Relaxed structures from a DFT study of interstitial H in amorphous In-Ga oxide (In:Ga = 1:1)

They can include metastable forms and reference structures, such as a clean host or a free molecule. Learned potentials proposed many of the starting structures, and made any amorphous part.

A periodic cell (Ga36HIn36O108, charge -1), relaxed in r2SCAN:
181
Lattice="13.2648 0 0 0 13.2648 0 0 0 13.2648" pbc="T T T"
In 3.849 0.196 0.071
O 7.955 4.676 0.167
Ga 6.943 3.109 0.364
In 3.355 3.284 0.431
O 1.291 3.737 0.428
Ga 6.985 6.131 0.738
In 7.563 9.663 0.729
O 7.724 11.907 0.673
O 8.172 1.863 0.886
In 12.792 2.564 0.944
O 8.081 7.614 0.909
O 11.875 8.167 0.896
O 9.619 9.785 0.917
O 5.349 3.119 1.202
In 4.21 9.987 1.323
O 3.417 5.183 1.419
Ga 10.48 11.416 1.372
O 4.563 12.028 1.376
O 2.877 1.403 1.482
O 4.172 7.953 1.503
In 0.59 8.486 1.512
O 1.951 10.157 1.631
In 0.83 12.109 1.572
O 10.718 2.496 1.655
O 10.285 5.442 1.655
O 13.179 0.724 1.927
In 10.061 7.743 1.921
Ga 6.346 12.114 1.904
O 12.219 11.189 2.129
O 9.949 12.956 2.218
O 6.583 10.337 2.446
In 1.536 4.825 2.474
O 6.437 5.724 2.477
O 0.842 6.746 2.542
O 13.091 3.653 2.735
O 6.529 0.411 2.807
In 8.454 1.162 2.847
Ga 10.336 3.949 2.823
In 4.907 4.177 2.982
In 11.538 0.598 3.19
Ga 2.493 1.631 3.25
O 2.908 3.411 3.323
O 10.472 9.481 3.307
In 4.186 7.515 3.513
O 4.182 9.778 3.532
O 1.561 12.164 3.561
O 0.228 9.219 3.662
O 8.976 3.012 3.763
Ga 7.302 6.616 3.838
O 9.042 7.339 3.777
Ga 12.051 10.352 3.842
In 2.173 10.152 3.871
O 5.932 2.944 4.397
O 11.042 4.581 4.408
O 4.239 5.601 4.378
O 6.085 7.859 4.377
O 3.528 0.812 4.532
In 6.113 9.947 4.472
In 5.542 0.748 4.616
O 1.02 1.61 4.6
In 0.44 7.188 4.558
O 12.2 12.297 4.635
O 2.472 7.944 4.663
O 9.035 0.53 4.835
O 11.445 1.918 4.771
In 12.886 3.52 4.802
O 1.19 5.193 4.799
Ga 9.658 9.031 4.871
Ga 0.652 13.014 4.899
O 6.14 11.917 4.996
O 7.791 5.438 5.157
O 11.801 7.151 5.276
Ga 9.67 2.216 5.428
In 9.952 6.034 5.373
O 8.091 9.903 5.421
Ga 6.834 3.956 5.631
Ga 2.896 5.271 5.586
O 11.346 9.969 5.662
O 2.159 10.193 5.92
In 7.933 12.201 6.047
In 10.702 11.89 6.247
In 2.507 1.619 6.269
O 6.697 0.704 6.383
H 7.223 1.548 6.397
O 9.641 7.951 6.441
O 8.049 2.839 6.516
Ga 2.577 8.432 6.54
O 2.635 3.76 6.627
O 1.475 13.008 6.558
O 3.391 6.66 6.828
O 12.872 3.946 6.945
O 0.837 7.82 6.914
O 5.639 4.509 7.012
In 11.763 8.243 7.046
O 4.363 1.691 7.076
O 5.807 8.943 7.051
Ga 2.313 11.409 7.232
O 10.392 2.379 7.343
O 9.935 5.165 7.275
In 7.87 8.709 7.288
In 5.324 6.616 7.54
O 4.091 11.805 7.469
O 11.788 13.081 7.525
Ga 11.231 3.989 7.819
Ga 1.212 3.782 7.854
O 7.339 6.748 7.875
Ga 4.892 3.168 8.007
Ga 4.999 10.282 8.023
In 5.329 0.146 8.103
O 3.329 9.249 8.085
O 6.77 11.867 8.064
O 1.388 1.977 8.24
Ga 10.544 0.838 8.411
Ga 8.096 2.459 8.38
O 0.951 11.261 8.414
O 12.31 6.748 8.492
Ga 0.857 6.839 8.489
Ga 8.668 5.679 8.563
O 11.599 9.618 8.623
O 8.732 0.713 8.746
O 8.52 10.03 8.698
In 0.219 13.256 8.703
O 6.312 2.186 8.878
O 1.743 5.26 8.866
Ga 8.178 11.904 9.288
O 8.463 3.983 9.383
O 9.621 7.011 9.437
O 3.84 3.482 9.512
O 11.441 4.234 9.614
O 4.823 6.174 9.578
Ga 10.098 9.944 9.606
O 4.237 0.595 9.812
O 11.68 1.085 9.842
O 1.429 7.995 9.837
In 0.078 9.973 9.765
O 9.994 11.822 9.814
O 5.024 10.259 9.887
Ga 3.306 5.196 10.001
In 2.476 1.913 10.21
In 3.251 9.135 10.203
O 1.499 0.153 10.304
In 11.439 6.263 10.301
O 12.781 11.786 10.775
In 5.482 1.763 10.919
O 0.782 3.075 10.899
O 7.558 5.955 10.877
In 11.915 2.815 11.041
Ga 8.738 7.459 11.044
O 7.03 8.377 10.981
O 7.361 11.622 10.972
Ga 5.805 6.909 11.102
O 1.816 10.326 11.082
O 12.497 8.669 11.246
O 9.669 9.121 11.208
Ga 6.288 10.08 11.185
Ga 8.121 4.249 11.313
O 0.045 5.984 11.255
Ga 1.261 12.035 11.445
In 11.039 12.866 11.394
O 4.168 7.871 11.501
Ga 0.718 7.64 11.573
O 6.782 3.061 11.76
O 2.735 5.148 11.751
O 9.144 0.482 12.038
Ga 0.878 4.532 12.039
O 10.169 6.419 12.025
O 3.623 1.984 12.085
O 9.732 3.472 12.051
Ga 7.559 12.869 12.399
O 5.88 0.394 12.484
O 11.596 1.391 12.623
In 11.139 9.397 12.641
O 12.151 4.152 12.788
O 5.599 6.14 12.804
O 11.172 11.477 12.927
O 5.775 9.972 12.953
Ga 10.449 4.95 13.137
O 1.638 7.716 13.098
O 1.903 12.532 13.079
Ga 9.796 1.867 13.19
In 3.557 6.715 13.199

A periodic cell (Ga36HIn36O108, charge -1), relaxed in HSE06:
181
Lattice="13.2648 0 0 0 13.2648 0 0 0 13.2648" pbc="T T T"
In 3.834 0.187 0.06
O 7.934 4.681 0.181
Ga 6.941 3.116 0.373
O 1.286 3.72 0.406
In 3.34 3.25 0.481
O 7.711 11.91 0.668
Ga 6.99 6.143 0.752
In 7.567 9.669 0.754
O 8.175 1.872 0.892
In 12.787 2.569 0.938
O 8.088 7.627 0.937
O 11.863 8.193 0.914
O 9.615 9.811 0.928
O 5.349 3.131 1.213
In 4.202 9.985 1.34
O 4.563 12.017 1.345
O 3.393 5.178 1.385
Ga 10.484 11.439 1.353
O 2.886 1.369 1.496
O 4.109 7.963 1.525
In 0.589 8.478 1.511
O 10.721 2.529 1.614
O 10.29 5.446 1.637
O 1.934 10.154 1.643
In 0.832 12.105 1.58
O 13.163 0.714 1.893
In 10.061 7.743 1.931
Ga 6.336 12.126 1.885
O 12.206 11.213 2.142
O 9.955 12.97 2.212
O 6.58 10.36 2.448
In 1.542 4.839 2.462
O 6.44 5.737 2.489
O 0.812 6.743 2.539
O 13.128 3.645 2.722
O 6.542 0.401 2.818
In 8.462 1.161 2.842
Ga 10.33 3.951 2.804
In 4.926 4.186 2.985
In 11.557 0.569 3.175
Ga 2.518 1.636 3.261
O 2.929 3.412 3.261
O 10.475 9.452 3.32
In 4.186 7.536 3.528
O 4.18 9.793 3.54
O 1.562 12.153 3.562
O 8.988 3.008 3.749
O 0.228 9.225 3.668
O 9.046 7.327 3.783
Ga 12.043 10.343 3.84
Ga 7.299 6.623 3.854
In 2.168 10.147 3.883
O 4.223 5.611 4.343
O 5.935 2.959 4.407
O 11.051 4.595 4.378
O 6.087 7.885 4.36
O 3.559 0.84 4.544
In 0.44 7.184 4.548
In 6.128 9.971 4.455
In 5.565 0.752 4.617
O 1.045 1.606 4.593
O 12.209 12.303 4.641
O 11.453 1.928 4.699
O 2.461 7.947 4.663
O 9.023 0.544 4.826
In 12.885 3.524 4.771
O 1.205 5.199 4.777
Ga 9.656 9.03 4.883
Ga 0.662 13.018 4.893
O 6.16 11.919 5.025
O 7.793 5.437 5.159
O 11.819 7.148 5.294
Ga 9.687 2.212 5.403
In 9.967 6.037 5.357
O 8.082 9.88 5.432
Ga 6.843 3.956 5.649
Ga 2.903 5.277 5.572
O 11.338 9.977 5.664
O 2.214 10.185 5.931
In 7.939 12.229 6.076
In 10.705 11.891 6.248
In 2.514 1.614 6.277
O 6.688 0.725 6.386
H 7.223 1.556 6.404
O 9.649 7.947 6.444
O 8.057 2.843 6.534
Ga 2.571 8.414 6.548
O 1.497 13.006 6.539
O 2.644 3.756 6.597
O 3.421 6.659 6.801
O 12.898 3.96 6.907
O 0.837 7.815 6.93
O 5.637 4.496 7.027
O 4.347 1.668 7.119
In 11.763 8.238 7.051
O 5.804 8.903 7.112
O 10.468 2.385 7.249
Ga 2.309 11.422 7.228
O 9.957 5.165 7.252
In 7.867 8.694 7.283
O 4.094 11.771 7.518
O 11.785 13.068 7.534
In 5.327 6.601 7.572
Ga 1.23 3.787 7.826
Ga 11.259 3.99 7.774
O 7.346 6.73 7.852
Ga 4.891 3.153 8.02
In 5.323 0.126 8.126
O 3.307 9.195 8.121
Ga 4.94 10.214 8.052
O 6.82 11.924 8.081
O 1.39 1.987 8.228
Ga 10.563 0.891 8.37
Ga 8.067 2.468 8.397
O 0.945 11.271 8.404
Ga 8.677 5.665 8.525
O 12.301 6.75 8.505
Ga 0.843 6.849 8.509
O 11.614 9.596 8.637
O 8.778 0.78 8.75
O 8.53 9.993 8.7
In 0.195 13.243 8.736
O 1.745 5.272 8.84
O 6.3 2.186 8.904
Ga 8.179 11.84 9.316
O 8.451 3.998 9.378
O 9.613 6.973 9.436
O 3.823 3.493 9.505
O 11.446 4.187 9.579
O 4.815 6.182 9.594
Ga 10.107 9.914 9.609
O 4.243 0.611 9.825
O 11.685 1.088 9.821
In 0.081 9.998 9.776
O 9.979 11.787 9.838
O 1.404 7.999 9.861
O 5.008 10.237 9.909
Ga 3.293 5.204 9.993
In 2.482 1.923 10.201
In 3.229 9.125 10.235
O 1.508 0.173 10.298
In 11.415 6.189 10.277
O 12.787 11.834 10.749
In 5.473 1.767 10.943
O 0.792 3.086 10.881
O 7.541 5.954 10.911
In 11.945 2.798 11.026
Ga 8.736 7.436 11.035
O 7.03 8.368 10.985
O 7.349 11.589 10.99
Ga 5.8 6.912 11.124
O 1.824 10.365 11.056
O 9.688 9.081 11.204
Ga 6.269 10.054 11.209
Ga 8.109 4.252 11.317
O 0.007 5.987 11.262
O 12.533 8.759 11.3
Ga 1.262 12.06 11.44
In 11.022 12.871 11.381
O 4.162 7.876 11.515
Ga 0.68 7.638 11.584
O 2.703 5.195 11.725
O 6.777 3.059 11.77
O 9.132 0.473 12.043
Ga 0.884 4.536 12.025
O 10.174 6.388 12
O 3.617 1.988 12.101
O 9.712 3.482 12.052
Ga 7.55 12.858 12.392
O 5.869 0.379 12.476
O 11.58 1.392 12.594
In 11.122 9.402 12.654
O 12.151 4.131 12.763
O 5.595 6.182 12.835
O 11.17 11.479 12.91
O 5.783 9.943 12.981
Ga 10.46 4.939 13.128
O 1.619 7.713 13.097
O 1.895 12.524 13.083
Ga 9.788 1.879 13.173
In 3.544 6.721 13.203

A periodic cell (Ga36In36O108), relaxed in r2SCAN:
180
Lattice="13.2648 0 0 0 13.2648 0 0 0 13.2648" pbc="T T T"
In 3.906 0.19 0.141
Ga 6.923 3.187 0.271
O 8.031 4.667 0.323
In 3.334 3.322 0.382
O 1.207 3.778 0.39
O 8.148 1.86 0.685
Ga 6.921 6.09 0.738
O 7.721 11.935 0.796
In 12.676 2.646 0.905
O 7.989 7.558 0.894
O 11.858 8.167 0.913
In 7.544 9.644 0.879
O 9.592 9.573 1.036
O 5.361 3.169 1.168
O 3.373 5.186 1.393
In 4.202 10.005 1.353
O 2.931 1.469 1.47
O 4.244 7.954 1.521
In 0.573 8.5 1.51
O 4.632 12.044 1.495
In 0.905 12.104 1.519
O 2.001 10.112 1.649
Ga 10.413 11.24 1.637
O 10.214 5.312 1.709
In 10.012 7.497 1.704
O 13.243 0.748 1.753
O 10.73 2.375 1.847
O 12.361 11.088 1.96
Ga 6.384 12.117 2.11
In 1.498 4.842 2.457
O 6.395 5.812 2.503
O 10.009 12.882 2.455
In 8.576 1.121 2.557
O 0.825 6.768 2.56
O 6.702 10.369 2.65
O 13.079 3.639 2.751
Ga 10.313 3.838 2.915
O 6.721 0.395 3.023
In 4.91 4.231 2.957
In 11.66 0.72 3.058
Ga 2.594 1.701 3.234
O 2.921 3.49 3.351
O 10.36 10.239 3.396
In 4.283 7.544 3.545
O 1.72 12.161 3.479
O 4.223 9.775 3.566
O 9.139 7.577 3.689
O 0.238 9.227 3.692
Ga 7.392 6.735 3.771
Ga 12.165 10.458 3.764
O 9.036 2.656 3.855
In 2.212 10.127 3.896
O 5.981 3.026 4.35
O 4.267 5.632 4.391
O 6.193 7.921 4.429
O 3.607 0.895 4.525
O 1.073 1.629 4.524
O 10.984 4.512 4.474
O 12.404 12.311 4.467
In 0.469 7.207 4.584
O 2.514 7.951 4.678
In 6.062 10.023 4.657
In 5.635 0.936 4.803
O 11.529 1.783 4.836
In 12.876 3.515 4.818
O 1.169 5.197 4.795
Ga 9.661 9.275 4.818
Ga 0.831 13.037 4.784
O 7.926 5.458 4.986
O 5.936 12.031 5.12
In 9.999 6.126 5.322
O 11.812 7.227 5.267
Ga 7.019 3.94 5.534
Ga 2.885 5.254 5.538
Ga 9.785 2.028 5.557
O 8.201 10.249 5.551
O 9.409 0.057 5.679
O 11.355 10.044 5.692
O 2.118 10.182 5.959
In 10.999 12.045 6.004
In 2.495 1.65 6.232
O 9.598 8.063 6.33
In 7.651 12.271 6.25
O 8.3 2.943 6.395
O 1.457 13.022 6.523
O 6.753 0.872 6.637
O 2.625 3.767 6.622
Ga 2.592 8.4 6.558
O 3.408 6.601 6.821
O 5.859 9.236 6.837
O 12.86 3.966 6.939
O 0.845 7.787 6.921
O 4.33 1.678 7.049
O 5.768 4.393 6.975
In 11.725 8.272 7.068
O 9.999 5.243 7.22
In 7.853 8.767 7.251
Ga 2.231 11.415 7.259
O 10.542 2.289 7.378
In 5.326 6.42 7.494
O 3.992 11.784 7.579
O 11.692 12.941 7.648
Ga 1.194 3.789 7.844
Ga 11.191 3.978 7.803
O 7.31 6.787 7.769
Ga 7.806 2.114 7.979
Ga 4.877 3.139 7.989
In 5.232 0.129 8.12
O 3.399 9.137 8.084
Ga 4.984 10.293 8.053
O 1.353 1.967 8.216
O 6.704 11.84 8.187
Ga 8.631 5.626 8.429
Ga 10.49 0.797 8.488
Ga 0.804 6.838 8.512
O 12.262 6.782 8.543
O 0.872 11.327 8.46
In 0.204 0.09 8.627
O 8.565 10.075 8.642
O 8.68 0.551 8.674
O 11.613 9.601 8.668
O 6.212 2.132 8.947
O 1.689 5.252 8.885
O 8.299 3.856 9.031
O 3.759 3.443 9.446
O 9.551 6.906 9.433
Ga 8.17 11.879 9.397
O 4.816 6.089 9.541
O 11.385 4.223 9.604
Ga 10.092 9.898 9.633
O 4.119 0.539 9.833
In 0.059 9.982 9.842
O 11.674 1.014 9.88
O 1.399 7.954 9.883
O 5.045 10.134 9.904
O 10.001 11.76 9.896
Ga 3.28 5.155 9.964
In 2.425 1.866 10.228
In 3.253 9.041 10.193
In 11.372 6.226 10.349
O 1.277 0.197 10.385
Ga 7.974 4.046 10.842
O 7.504 5.821 10.806
In 5.412 1.687 10.934
O 0.732 3.066 10.886
In 11.874 2.8 11.019
O 7.011 8.248 11.02
O 1.883 10.341 10.998
O 7.334 11.458 11.037
Ga 5.796 6.77 11.085
Ga 8.7 7.359 11.055
O 9.667 9.03 11.2
Ga 6.259 9.932 11.248
O 12.762 11.576 11.18
O 13.23 5.941 11.341
O 12.461 8.647 11.304
O 4.201 7.8 11.495
Ga 1.302 12.01 11.468
In 11.03 12.763 11.473
Ga 0.662 7.603 11.613
O 6.651 3.107 11.699
O 2.747 5.121 11.725
O 8.931 0.366 11.765
O 9.496 3.414 11.784
Ga 0.937 4.531 11.975
O 3.589 1.979 12.084
O 10.058 6.386 12.095
Ga 7.475 12.713 12.432
O 5.835 0.318 12.47
O 11.366 1.36 12.585
Ga 9.549 1.786 12.747
In 11.099 9.464 12.672
O 11.823 4.057 12.801
O 5.564 5.996 12.79
O 5.792 9.939 13.038
Ga 10.057 4.814 13.125
O 1.641 7.714 13.102
O 10.737 11.478 13.067
O 2.05 12.463 13.074
In 3.564 6.738 13.219
